Relaxed structures from a DFT study of Al(C2H5) adsorbed on Al/Ir-terminated IrAl(110)

They can include metastable forms and reference structures, such as a clean host or a free molecule. Learned potentials proposed many of the starting structures, and made any amorphous part.

A slab (Al33C2H5Ir32), relaxed in rev-vdW-DF2 with the first 32 atoms held:
72
Lattice="10.4141 0 0 -3.4714 9.8185 0 0 0 25" pbc="T T F"
Ir 0.868 1.227 6
Al 3.471 1.227 6
Ir 6.075 1.227 6
Al 8.678 1.227 6
Al 0 3.682 6
Ir 2.603 3.682 6
Al 5.207 3.682 6
Ir 7.81 3.682 6
Ir -0.868 6.136 6
Al 1.736 6.136 6
Ir 4.339 6.136 6
Al 6.943 6.136 6
Al -1.736 8.591 6
Ir 0.868 8.591 6
Al 3.471 8.591 6
Ir 6.075 8.591 6
Al 0 0 8.126
Ir 2.603 0 8.126
Al 5.207 0 8.126
Ir 7.81 0 8.126
Ir -0.868 2.455 8.126
Al 1.736 2.455 8.126
Ir 4.339 2.455 8.126
Al 6.943 2.455 8.126
Al -1.736 4.909 8.126
Ir 0.868 4.909 8.126
Al 3.471 4.909 8.126
Ir 6.075 4.909 8.126
Ir -2.603 7.364 8.126
Al 0 7.364 8.126
Ir 2.603 7.364 8.126
Al 5.207 7.364 8.126
Ir 0.882 1.213 10.209
Ir 6.062 1.241 10.208
Ir 2.62 3.674 10.208
Ir 7.807 3.683 10.197
Ir -0.871 6.14 10.198
Ir 4.342 6.133 10.197
Ir 0.85 8.599 10.209
Ir 6.079 8.59 10.198
Al 3.471 1.227 10.31
Al 8.678 1.227 10.266
Al -0.004 3.684 10.275
Al 5.215 3.693 10.272
Al 1.735 6.137 10.266
Al 6.943 6.137 10.278
Al -1.743 8.581 10.275
Al 3.475 8.589 10.275
Ir 7.837 0.004 12.274
Ir 9.52 2.45 12.274
Ir 0.863 4.936 12.274
Ir 6.073 4.907 12.284
Ir 2.608 7.338 12.274
Ir -2.603 7.365 12.286
Ir 2.607 0.005 12.372
Al 1.677 2.497 12.426
Ir 4.338 2.453 12.363
Al 1.795 9.777 12.426
Al -1.732 4.905 12.517
Al 5.202 7.366 12.517
Al 0.015 0.008 12.551
Al 6.929 2.446 12.552
Al 3.469 4.894 12.551
Al 0.003 7.38 12.551
Al 3.475 1.231 14.33
C 3.556 1.344 16.288
H 4.038 3.481 16.449
H 5.458 2.43 16.454
H 3.934 0.377 16.666
H 2.52 1.425 16.663
C 4.417 2.51 16.801
H 4.439 2.543 17.902

A slab (Al33C2H5Ir32), relaxed in rev-vdW-DF2 with the first 32 atoms held:
72
Lattice="10.4141 0 0 -3.4714 9.8185 0 0 0 25" pbc="T T F"
Ir 0.868 1.227 6
Al 3.471 1.227 6
Ir 6.075 1.227 6
Al 8.678 1.227 6
Al 0 3.682 6
Ir 2.603 3.682 6
Al 5.207 3.682 6
Ir 7.81 3.682 6
Ir -0.868 6.136 6
Al 1.736 6.136 6
Ir 4.339 6.136 6
Al 6.943 6.136 6
Al -1.736 8.591 6
Ir 0.868 8.591 6
Al 3.471 8.591 6
Ir 6.075 8.591 6
Al 0 0 8.126
Ir 2.603 0 8.126
Al 5.207 0 8.126
Ir 7.81 0 8.126
Ir -0.868 2.455 8.126
Al 1.736 2.455 8.126
Ir 4.339 2.455 8.126
Al 6.943 2.455 8.126
Al -1.736 4.909 8.126
Ir 0.868 4.909 8.126
Al 3.471 4.909 8.126
Ir 6.075 4.909 8.126
Ir -2.603 7.364 8.126
Al 0 7.364 8.126
Ir 2.603 7.364 8.126
Al 5.207 7.364 8.126
Ir 0.865 1.231 10.198
Ir 6.078 1.224 10.198
Ir 2.587 3.689 10.208
Ir 7.815 3.68 10.197
Ir -0.855 6.123 10.208
Ir 4.325 6.151 10.209
Ir 0.886 8.583 10.209
Ir 6.071 8.593 10.198
Al 3.471 1.227 10.266
Al 8.678 1.227 10.278
Al -0.008 3.671 10.272
Al 5.211 3.679 10.275
Al 1.736 6.137 10.31
Al 6.943 6.137 10.266
Al -1.739 8.594 10.275
Al 3.479 8.602 10.275
Ir 2.6 0.026 12.274
Ir 4.344 2.428 12.274
Ir -0.866 2.458 12.285
Ir 6.101 4.914 12.274
Ir 7.785 7.36 12.274
Ir 4.338 9.817 12.285
Ir 0.869 4.911 12.363
Al 3.531 4.866 12.423
Al -0.058 7.404 12.428
Ir 2.6 7.359 12.372
Al 6.939 2.458 12.517
Al -3.466 9.816 12.518
Al 1.739 2.47 12.553
Al -1.722 4.918 12.551
Al 5.193 7.356 12.55
Al 1.733 9.802 12.551
Al 1.743 6.128 14.329
C 1.716 5.976 16.287
H 2.097 3.817 16.441
H 0.378 4.236 16.406
H 2.7 6.294 16.672
H 0.99 6.716 16.668
C 1.361 4.563 16.78
H 1.329 4.514 17.88

A slab (Al33C2H5Ir32), relaxed in rev-vdW-DF2 with the first 32 atoms held:
72
Lattice="10.4141 0 0 -3.4714 9.8185 0 0 0 25" pbc="T T F"
Ir 0.868 1.227 6
Al 3.471 1.227 6
Ir 6.075 1.227 6
Al 8.678 1.227 6
Al 0 3.682 6
Ir 2.603 3.682 6
Al 5.207 3.682 6
Ir 7.81 3.682 6
Ir -0.868 6.136 6
Al 1.736 6.136 6
Ir 4.339 6.136 6
Al 6.943 6.136 6
Al -1.736 8.591 6
Ir 0.868 8.591 6
Al 3.471 8.591 6
Ir 6.075 8.591 6
Al 0 0 8.126
Ir 2.603 0 8.126
Al 5.207 0 8.126
Ir 7.81 0 8.126
Ir -0.868 2.455 8.126
Al 1.736 2.455 8.126
Ir 4.339 2.455 8.126
Al 6.943 2.455 8.126
Al -1.736 4.909 8.126
Ir 0.868 4.909 8.126
Al 3.471 4.909 8.126
Ir 6.075 4.909 8.126
Ir -2.603 7.364 8.126
Al 0 7.364 8.126
Ir 2.603 7.364 8.126
Al 5.207 7.364 8.126
Ir 0.882 1.213 10.209
Ir 6.062 1.241 10.208
Ir 2.62 3.674 10.208
Ir 7.807 3.683 10.198
Ir -0.871 6.14 10.198
Ir 4.342 6.133 10.197
Ir 0.849 8.599 10.209
Ir 6.079 8.59 10.198
Al 3.471 1.227 10.31
Al 8.679 1.227 10.266
Al -0.004 3.684 10.275
Al 5.215 3.693 10.272
Al 1.735 6.136 10.266
Al 6.943 6.136 10.278
Al -1.743 8.58 10.275
Al 3.475 8.588 10.275
Ir 7.838 0.004 12.274
Ir 9.521 2.45 12.274
Ir 0.864 4.935 12.274
Ir 6.073 4.906 12.285
Ir 2.608 7.337 12.274
Ir -2.603 7.365 12.286
Ir 2.608 0.005 12.372
Al 1.678 2.496 12.428
Ir 4.338 2.453 12.363
Al 1.797 9.776 12.423
Al -1.732 4.905 12.518
Al 5.203 7.366 12.517
Al 0.015 0.008 12.551
Al 6.929 2.446 12.553
Al 3.468 4.893 12.551
Al 0.003 7.379 12.551
Al 3.484 1.222 14.33
C 3.622 1.302 16.287
H 5.765 1.763 16.432
H 4.729 3.197 16.407
H 3.7 0.27 16.668
H 2.663 1.693 16.674
C 4.798 2.163 16.777
H 4.836 2.206 17.877

A slab (Al33C2H5Ir32), relaxed in rev-vdW-DF2 with the first 32 atoms held:
72
Lattice="10.4141 0 0 -3.4714 9.8185 0 0 0 25" pbc="T T F"
Ir 0.868 1.227 6
Al 3.471 1.227 6
Ir 6.075 1.227 6
Al 8.678 1.227 6
Al 0 3.682 6
Ir 2.603 3.682 6
Al 5.207 3.682 6
Ir 7.81 3.682 6
Ir -0.868 6.136 6
Al 1.736 6.136 6
Ir 4.339 6.136 6
Al 6.943 6.136 6
Al -1.736 8.591 6
Ir 0.868 8.591 6
Al 3.471 8.591 6
Ir 6.075 8.591 6
Al 0 0 8.126
Ir 2.603 0 8.126
Al 5.207 0 8.126
Ir 7.81 0 8.126
Ir -0.868 2.455 8.126
Al 1.736 2.455 8.126
Ir 4.339 2.455 8.126
Al 6.943 2.455 8.126
Al -1.736 4.909 8.126
Ir 0.868 4.909 8.126
Al 3.471 4.909 8.126
Ir 6.075 4.909 8.126
Ir -2.603 7.364 8.126
Al 0 7.364 8.126
Ir 2.603 7.364 8.126
Al 5.207 7.364 8.126
Ir 0.872 1.226 10.198
Ir 6.057 1.235 10.209
Ir 2.617 3.668 10.209
Ir 7.798 3.695 10.208
Ir -0.872 6.138 10.198
Ir 4.356 6.129 10.208
Ir 0.865 8.595 10.198
Ir 6.078 8.588 10.197
Al 3.464 1.216 10.275
Al 8.682 1.225 10.275
Al 0 3.682 10.266
Al 5.207 3.681 10.31
Al 1.732 6.139 10.275
Al 6.951 6.148 10.272
Al -1.736 8.591 10.278
Al 3.471 8.591 10.266
Ir 2.605 0.001 12.285
Ir -0.841 2.459 12.274
Ir 0.842 4.904 12.274
Ir 2.599 7.39 12.274
Ir 7.809 7.361 12.285
Ir 4.344 9.792 12.274
Al 7.003 2.413 12.424
Ir 4.343 2.459 12.371
Ir 6.074 4.907 12.364
Al 3.413 4.951 12.427
Al 10.409 0.002 12.517
Al 0.004 7.36 12.517
Al 5.21 0.016 12.551
Al 1.75 2.462 12.551
Al 8.665 4.901 12.553
Al 5.204 7.348 12.551
Al 5.214 3.68 14.33
C 5.311 3.764 16.289
H 7.353 4.553 16.472
H 6.106 5.806 16.455
H 5.543 2.751 16.661
H 4.297 3.995 16.662
C 6.332 4.789 16.81
H 6.349 4.819 17.91

A slab (Al33C2H5Ir32), relaxed in rev-vdW-DF2 with the first 32 atoms held:
72
Lattice="10.4141 0 0 -3.4714 9.8185 0 0 0 25" pbc="T T F"
Ir 0.868 1.227 6
Al 3.471 1.227 6
Ir 6.075 1.227 6
Al 8.678 1.227 6
Al 0 3.682 6
Ir 2.603 3.682 6
Al 5.207 3.682 6
Ir 7.81 3.682 6
Ir -0.868 6.136 6
Al 1.736 6.136 6
Ir 4.339 6.136 6
Al 6.943 6.136 6
Al -1.736 8.591 6
Ir 0.868 8.591 6
Al 3.471 8.591 6
Ir 6.075 8.591 6
Al 0 0 8.126
Ir 2.603 0 8.126
Al 5.207 0 8.126
Ir 7.81 0 8.126
Ir -0.868 2.455 8.126
Al 1.736 2.455 8.126
Ir 4.339 2.455 8.126
Al 6.943 2.455 8.126
Al -1.736 4.909 8.126
Ir 0.868 4.909 8.126
Al 3.471 4.909 8.126
Ir 6.075 4.909 8.126
Ir -2.603 7.364 8.126
Al 0 7.364 8.126
Ir 2.603 7.364 8.126
Al 5.207 7.364 8.126
Ir 0.872 1.226 10.197
Ir 6.058 1.235 10.208
Ir 2.616 3.668 10.208
Ir 7.797 3.696 10.209
Ir -0.872 6.138 10.198
Ir 4.357 6.128 10.209
Ir 0.865 8.594 10.198
Ir 6.078 8.587 10.198
Al 3.463 1.216 10.272
Al 8.682 1.225 10.275
Al 0 3.682 10.266
Al 5.207 3.682 10.31
Al 1.732 6.139 10.275
Al 6.95 6.147 10.275
Al -1.736 8.591 10.278
Al 3.471 8.591 10.266
Ir 2.606 0.003 12.285
Ir -0.841 2.459 12.274
Ir 0.842 4.905 12.274
Ir -2.604 7.363 12.285
Ir 2.6 7.389 12.274
Ir 4.344 9.791 12.274
Al 7.002 2.411 12.424
Ir 4.341 2.456 12.363
Al 3.413 4.95 12.428
Ir 6.072 4.904 12.372
Al 10.41 0.004 12.517
Al 0.005 7.361 12.517
Al 5.21 0.015 12.553
Al 1.75 2.463 12.551
Al 8.665 4.901 12.551
Al 5.205 7.347 12.551
Al 5.214 3.672 14.33
C 5.176 3.527 16.288
H 5.255 1.336 16.438
H 3.613 1.988 16.424
H 6.199 3.706 16.663
H 4.565 4.362 16.674
C 4.635 2.176 16.787
H 4.61 2.132 17.887
